Relaxed surfaces of GeTlHf2Te2 (P63/mmc)

Miller indices refer to the conventional cell with roughly a = 3.9 Å, c = 23.2 Å. A slab's termination, or an adsorbate's site, needn't be the most stable one. Unless it was free, the lattice is the bulk crystal's, which may come from another functional.

A (0001) slab (4 Ge, 8 Hf, 8 Te and 4 Tl atoms), relaxed in r2SCAN+rVV10:
24
Lattice="3.9398 0 0 0 6.824 0 0 0 38.1758" pbc="T T F"
Tl 0 0.023 7.871
Te 0 2.307 10.021
Te 1.97 5.655 10.039
Hf 1.97 1.144 11.836
Hf 0 4.541 11.898
Ge 0 0.003 13.285
Ge 1.97 3.405 13.299
Hf 0 2.268 14.719
Hf 1.97 5.686 14.727
Te 1.97 1.136 16.551
Te 0 4.545 16.551
Tl 1.97 3.407 19.096
Tl 0 6.819 19.079
Te 1.97 1.133 21.624
Te 0 4.548 21.624
Hf 0 2.274 23.449
Hf 1.97 5.68 23.457
Ge 1.97 3.415 24.89
Ge 0 6.817 24.876
Hf 1.97 1.129 26.278
Hf 0 4.556 26.339
Te 0 2.243 28.137
Te 1.97 5.719 28.155
Tl 1.97 3.435 30.305

A (10-13) slab (8 Ge, 16 Hf, 16 Te and 8 Tl atoms), relaxed in r2SCAN+rVV10 with the first 29 atoms held:
48
Lattice="3.9398 0 0 1.9699 25.3356 0 0 0 31.1574" pbc="T T F"
Hf 1.97 22.967 11.995
Hf 1.97 6.995 12.4
Hf 3.94 10.069 12.515
Ge 3.94 21.2 12.458
Hf 1.97 19.433 12.921
Tl 1.97 14.522 13.238
Te 3.94 17.301 13.222
Te 1.97 4.403 13.742
Ge 3.94 7.843 14.018
Te 1.97 11.283 14.294
Tl 1.97 1.165 14.798
Te 1.97 23.721 14.814
Hf 3.94 21.588 15.116
Hf 3.94 5.617 15.522
Hf 1.97 8.691 15.636
Ge 1.97 19.822 15.579
Hf 3.94 18.055 16.042
Te 1.97 15.922 16.343
Tl 3.94 13.143 16.359
Te 3.94 3.025 16.863
Ge 1.97 6.465 17.139
Te 3.94 9.904 17.415
Te 3.94 22.342 17.935
Tl 1.97 25.122 17.92
Hf 1.97 20.21 18.237
Hf 1.97 4.238 18.643
Ge 3.94 18.443 18.7
Hf 3.94 7.312 18.757
Hf 1.97 16.676 19.163
Te 1.97 7.91 7.404
Te 3.94 0.861 8.113
Tl 1.97 4.862 8.073
Hf 3.94 24.333 9.108
Ge 1.97 22.525 9.234
Hf 3.94 8.28 9.453
Hf 3.94 20.793 9.939
Te 1.97 18.701 10.021
Te 3.94 5.737 10.586
Tl 3.94 2.301 10.945
Ge 1.97 9.422 10.86
Te 3.94 25.148 11.762
Tl 1.97 12.442 19.262
Ge 3.94 4.902 20.285
Te 3.94 14.929 20.298
Te 1.97 8.656 20.546
Hf 1.97 6.076 21.65
Tl 3.94 9.283 23.082
Te 3.94 6.306 23.734

A (10-13) slab (12 Ge, 24 Hf, 24 Te and 12 Tl atoms), relaxed in r2SCAN+rVV10 with the first 29 atoms held:
72
Lattice="3.9398 0 0 1.9699 25.3356 0 0 0 37.3996" pbc="T T F"
Hf 3.94 21.588 15.116
Hf 3.94 5.617 15.522
Hf 1.97 8.691 15.636
Ge 1.97 19.822 15.579
Hf 3.94 18.055 16.042
Te 1.97 15.922 16.343
Tl 3.94 13.143 16.359
Te 3.94 3.025 16.863
Ge 1.97 6.465 17.139
Te 3.94 9.904 17.415
Te 3.94 22.342 17.935
Tl 1.97 25.122 17.92
Hf 1.97 20.21 18.237
Hf 1.97 4.238 18.643
Ge 3.94 18.443 18.7
Hf 3.94 7.312 18.757
Hf 1.97 16.676 19.163
Tl 1.97 11.765 19.48
Te 3.94 14.544 19.464
Te 1.97 1.646 19.984
Ge 3.94 5.086 20.26
Te 1.97 8.526 20.536
Tl 3.94 23.743 21.041
Te 1.97 20.964 21.056
Hf 3.94 18.831 21.358
Hf 3.94 2.86 21.764
Ge 1.97 17.065 21.821
Hf 1.97 5.934 21.878
Hf 3.94 15.298 22.284
Te 1.97 7.905 7.461
Tl 1.97 4.842 8.124
Te 3.94 0.906 8.2
Hf 3.94 24.374 9.185
Ge 1.97 22.566 9.288
Hf 3.94 8.259 9.514
Te 1.97 18.743 9.999
Hf 3.94 20.845 9.982
Te 3.94 5.717 10.63
Ge 1.97 9.369 10.941
Tl 3.94 2.309 11.056
Te 3.94 25.146 11.847
Hf 1.97 22.961 12.063
Hf 1.97 6.99 12.456
Ge 3.94 21.22 12.524
Hf 3.94 9.925 12.646
Hf 1.97 19.449 12.864
Tl 1.97 14.785 13.152
Te 3.94 17.334 13.203
Te 1.97 4.395 13.716
Ge 3.94 7.796 14.071
Te 1.97 11.384 14.199
Tl 1.97 1.272 14.844
Te 1.97 23.731 14.843
Te 1.97 13.106 22.477
Tl 3.94 10.385 22.875
Te 3.94 0.149 23.168
Ge 1.97 3.757 23.324
Te 3.94 7.119 23.709
Tl 1.97 22.062 24.137
Hf 1.97 17.324 24.359
Te 3.94 19.465 24.355
Hf 1.97 1.605 24.716
Hf 3.94 4.507 24.967
Hf 1.97 13.884 25.111
Ge 3.94 15.669 25.095
Tl 1.97 9.294 25.767
Te 3.94 11.986 26.092
Ge 3.94 2.112 26.43
Te 1.97 5.821 26.795
Hf 1.97 3.221 27.829
Tl 3.94 6.389 29.343
Te 3.94 3.409 29.926

A (10-11) slab (8 Ge, 16 Hf, 16 Te and 8 Tl atoms), relaxed in r2SCAN+rVV10 with the first 29 atoms held:
48
Lattice="3.9398 0 0 1.9699 23.4256 0 0 0 32.0712" pbc="T T F"
Te 3.94 7.578 12.37
Hf 1.97 0.586 12.49
Tl 1.97 16.7 12.563
Hf 3.94 12.216 13.053
Ge 1.97 22.432 13.407
Hf 1.97 9.222 13.762
Tl 3.94 4.738 14.251
Hf 3.94 20.852 14.324
Te 1.97 13.859 14.444
Te 1.97 2.064 15.007
Ge 3.94 10.47 15.095
Te 1.97 18.877 15.183
Te 1.97 7.082 15.746
Hf 3.94 0.089 15.866
Tl 3.94 16.203 15.939
Hf 1.97 11.719 16.428
Ge 3.94 21.935 16.783
Hf 3.94 8.725 17.137
Tl 1.97 4.241 17.627
Hf 1.97 20.355 17.7
Te 3.94 13.362 17.82
Te 3.94 1.567 18.383
Ge 1.97 9.973 18.471
Te 3.94 18.38 18.559
Te 3.94 6.585 19.121
Hf 3.94 23.017 19.241
Tl 1.97 15.706 19.315
Hf 3.94 11.222 19.804
Ge 1.97 21.438 20.159
Te 1.97 2.708 7.913
Tl 3.94 6.583 8.019
Te 1.97 8.998 8.626
Hf 3.94 1.185 9.357
Ge 3.94 22.881 9.919
Tl 1.97 4.858 10.252
Hf 3.94 9.72 10.634
Hf 1.97 21.446 11.058
Ge 1.97 11.19 11.618
Te 3.94 2.649 11.707
Te 3.94 19.405 11.651
Hf 1.97 8.305 20.381
Hf 3.94 19.744 20.919
Te 1.97 12.951 21.204
Ge 3.94 9.329 21.879
Te 1.97 18.079 22.145
Hf 1.97 10.788 22.958
Tl 3.94 14.526 23.364
Te 3.94 11.712 24.82

A (10-12) slab (8 Ge, 16 Hf, 16 Te and 8 Tl atoms), relaxed in r2SCAN+rVV10 with the first 30 atoms held:
48
Lattice="3.9398 0 0 0 24.1596 0 0 0 31.0237" pbc="T T F"
Te 0 18.464 11.864
Hf 0 11.202 12.097
Tl 0 3.631 12.239
Tl 1.97 15.71 12.239
Hf 1.97 8.139 12.381
Te 1.97 0.877 12.614
Hf 0 22.961 13.188
Te 1.97 12.635 13.705
Ge 0 9.189 13.875
Ge 1.97 21.268 13.875
Te 1.97 5.742 14.046
Hf 0 19.576 14.563
Te 1.97 17.501 15.137
Hf 1.97 10.238 15.37
Tl 1.97 2.667 15.512
Tl 0 14.747 15.512
Hf 0 7.175 15.654
Te 0 24.072 15.887
Hf 1.97 21.997 16.461
Te 0 11.671 16.978
Ge 1.97 8.225 17.148
Ge 0 20.305 17.148
Te 0 4.778 17.319
Hf 1.97 18.612 17.836
Te 0 16.537 18.41
Hf 0 9.275 18.643
Tl 0 1.703 18.785
Tl 1.97 13.783 18.785
Hf 1.97 6.211 18.927
Te 1.97 23.109 19.16
Te 1.97 8.305 7.344
Tl 1.97 5.298 8.428
Te 0 1.683 9.128
Hf 0 8.997 9.297
Hf 1.97 23.993 10.083
Ge 1.97 10.334 10.537
Ge 0 22.172 10.469
Te 0 6.628 10.757
Hf 1.97 20.585 11.422
Hf 0 20.988 19.601
Te 1.97 10.785 20.266
Ge 0 7.079 20.486
Ge 1.97 19.402 20.555
Hf 0 17.58 20.941
Hf 1.97 8.416 21.727
Te 1.97 15.731 21.895
Tl 0 12.115 22.596
Te 0 9.109 23.679

A (20-23) slab (14 Ge, 28 Hf, 28 Te and 14 Tl atoms), relaxed in r2SCAN+rVV10 with the first 53 atoms held:
84
Lattice="3.9398 0 0 1.9699 47.4684 0 0 0 30.8425" pbc="T T F"
Hf 3.94 35.832 11.842
Hf 1.97 0.169 12.12
Ge 1.97 10.58 12.09
Hf 1.97 20.99 12.059
Hf 1.97 32.796 12.337
Te 3.94 7.153 12.498
Tl 3.94 28.288 12.506
Te 3.94 18.959 12.775
Ge 1.97 45.997 12.922
Te 1.97 25.567 13.07
Tl 1.97 16.237 13.339
Te 1.97 37.372 13.347
Hf 3.94 11.73 13.508
Hf 3.94 44.356 13.725
Hf 3.94 23.536 13.786
Ge 3.94 33.946 13.755
Hf 1.97 8.694 14.003
Tl 3.94 4.186 14.172
Te 1.97 30.519 14.163
Te 1.97 42.325 14.441
Ge 1.97 21.895 14.588
Te 1.97 1.465 14.736
Te 1.97 13.27 15.013
Tl 3.94 39.603 15.005
Hf 1.97 35.096 15.174
Ge 3.94 9.844 15.421
Hf 3.94 20.254 15.391
Hf 1.97 46.902 15.452
Hf 3.94 32.06 15.668
Te 1.97 6.417 15.829
Tl 1.97 27.552 15.838
Te 1.97 18.223 16.107
Ge 3.94 45.261 16.254
Te 3.94 24.831 16.401
Tl 3.94 15.501 16.671
Te 3.94 36.637 16.679
Hf 1.97 10.994 16.84
Hf 1.97 22.8 17.118
Ge 1.97 33.21 17.087
Hf 1.97 43.62 17.057
Hf 3.94 7.958 17.334
Tl 1.97 3.45 17.504
Te 3.94 29.784 17.495
Te 3.94 41.589 17.773
Ge 3.94 21.159 17.92
Te 3.94 0.729 18.067
Te 3.94 12.535 18.345
Tl 1.97 38.868 18.337
Hf 3.94 34.36 18.506
Hf 1.97 19.518 18.722
Ge 1.97 9.108 18.753
Hf 3.94 46.166 18.783
Hf 1.97 31.324 19
Te 1.97 32.599 7.303
Tl 3.94 5.887 7.725
Te 1.97 2.776 7.788
Tl 1.97 29.668 8.606
Te 1.97 8.385 8.93
Hf 3.94 1.073 9.043
Hf 3.94 33.436 9.197
Ge 3.94 46.763 9.443
Te 3.94 26.14 9.553
Ge 1.97 34.856 10.345
Tl 1.97 4.919 10.43
Hf 1.97 45.253 10.48
Hf 1.97 24.344 10.621
Hf 3.94 9.299 10.839
Te 3.94 31.179 10.823
Te 3.94 43.158 10.91
Ge 3.94 22.541 11.082
Te 3.94 2.299 11.494
Tl 1.97 40.547 11.693
Ge 1.97 44.605 19.749
Te 3.94 17.807 19.858
Hf 3.94 10.364 20.027
Te 1.97 35.983 20.02
Hf 3.94 42.805 20.229
Tl 1.97 14.104 20.538
Ge 3.94 32.317 20.494
Te 1.97 41.023 21.303
Hf 1.97 33.728 21.648
Te 1.97 11.22 21.916
Tl 3.94 37.471 22.251
Te 3.94 34.554 23.549

A (20-21) slab (14 Ge, 28 Hf, 28 Te and 14 Tl atoms), relaxed in r2SCAN+rVV10 with the first 54 atoms held:
84
Lattice="3.9398 0 0 1.9699 46.477 0 0 0 31.5442" pbc="T T F"
Te 3.94 2.915 11.851
Te 3.94 7.973 12.223
Ge 1.97 22.863 12.179
Te 3.94 42.81 12.507
Hf 3.94 12.648 12.567
Tl 1.97 28.641 12.604
Hf 1.97 1.008 12.851
Ge 1.97 34.419 13.03
Hf 3.94 21.354 13.208
Hf 1.97 9.714 13.492
Tl 1.97 40.198 13.455
Te 3.94 26.028 13.552
Te 1.97 14.388 13.836
Te 3.94 31.087 13.925
Ge 1.97 45.976 13.88
Te 1.97 19.447 14.208
Tl 3.94 5.277 14.306
Hf 3.94 35.761 14.269
Hf 1.97 24.121 14.552
Ge 3.94 11.056 14.731
Hf 3.94 44.467 14.91
Tl 3.94 16.834 15.156
Hf 1.97 32.827 15.193
Te 1.97 2.665 15.254
Te 1.97 37.502 15.537
Te 1.97 7.723 15.626
Ge 3.94 22.612 15.582
Te 1.97 42.56 15.91
Hf 1.97 12.397 15.97
Tl 3.94 28.391 16.007
Hf 3.94 0.757 16.254
Ge 3.94 34.169 16.432
Hf 1.97 21.104 16.611
Hf 3.94 9.463 16.895
Tl 3.94 39.947 16.858
Te 1.97 25.778 16.955
Te 3.94 14.138 17.239
Te 1.97 30.836 17.327
Ge 3.94 45.726 17.283
Te 3.94 19.196 17.611
Tl 1.97 5.027 17.708
Hf 1.97 35.511 17.671
Hf 3.94 23.871 17.955
Ge 1.97 10.805 18.134
Hf 1.97 44.217 18.312
Tl 1.97 16.584 18.559
Hf 3.94 32.577 18.596
Te 3.94 2.414 18.656
Te 3.94 37.251 18.94
Te 3.94 7.473 19.029
Ge 1.97 22.362 18.984
Te 3.94 42.309 19.312
Hf 3.94 12.147 19.373
Hf 1.97 0.507 19.656
Tl 3.94 6.705 7.969
Te 1.97 2.653 8.076
Te 1.97 9.143 8.364
Hf 3.94 1.257 9.64
Tl 3.94 28.845 9.636
Te 1.97 25.974 9.876
Tl 1.97 5 10.199
Hf 3.94 9.978 10.333
Te 1.97 31.677 10.297
Ge 3.94 46.081 10.388
Ge 1.97 11.504 11.217
Hf 3.94 24.456 11.338
Hf 1.97 44.767 11.646
Hf 3.94 32.964 11.961
Hf 3.94 20.73 19.857
Ge 1.97 33.706 19.951
Hf 1.97 9.279 20.161
Te 1.97 13.971 20.639
Hf 3.94 35.238 20.817
Ge 1.97 45.615 20.824
Tl 1.97 40.217 20.942
Te 1.97 19.145 21.198
Hf 3.94 43.947 21.541
Ge 3.94 10.412 21.582
Hf 1.97 11.952 22.553
Tl 3.94 15.736 22.654
Te 1.97 36.068 22.79
Te 1.97 42.539 23.09
Tl 3.94 38.505 23.173
Te 3.94 13.027 24.328

A (10-10) slab (8 Ge, 16 Hf, 16 Te and 8 Tl atoms), relaxed in r2SCAN+rVV10 with the first 32 atoms held:
48
Lattice="3.9398 0 0 0 23.1758 0 0 0 32.0599" pbc="T T F"
Te 0 3.258 12.049
Te 0 8.33 12.049
Hf 0 13.017 12.049
Hf 0 21.747 12.049
Hf 1.97 1.429 13.187
Hf 1.97 10.159 13.187
Te 1.97 14.846 13.187
Te 1.97 19.918 13.187
Ge 0 0 14.324
Tl 0 5.794 14.324
Ge 0 11.588 14.324
Tl 0 17.382 14.324
Te 1.97 3.258 15.461
Te 1.97 8.33 15.461
Hf 1.97 13.017 15.461
Hf 1.97 21.747 15.461
Hf 0 1.429 16.599
Hf 0 10.159 16.599
Te 0 14.846 16.599
Te 0 19.918 16.599
Ge 1.97 0 17.736
Tl 1.97 5.794 17.736
Ge 1.97 11.588 17.736
Tl 1.97 17.382 17.736
Te 0 3.258 18.873
Te 0 8.33 18.873
Hf 0 13.017 18.873
Hf 0 21.747 18.873
Hf 1.97 1.429 20.011
Hf 1.97 10.159 20.011
Te 1.97 14.846 20.011
Te 1.97 19.918 20.011
Tl 0 5.794 7.671
Te 1.97 2.916 8.369
Te 1.97 8.672 8.369
Hf 0 1.505 9.948
Hf 0 10.083 9.948
Tl 1.97 5.794 10.5
Ge 1.97 11.721 10.76
Ge 1.97 23.043 10.76
Ge 0 0.133 21.3
Ge 0 11.455 21.3
Tl 0 17.382 21.559
Hf 1.97 13.093 22.112
Hf 1.97 21.671 22.112
Te 0 14.504 23.691
Te 0 20.26 23.691
Tl 1.97 17.382 24.389
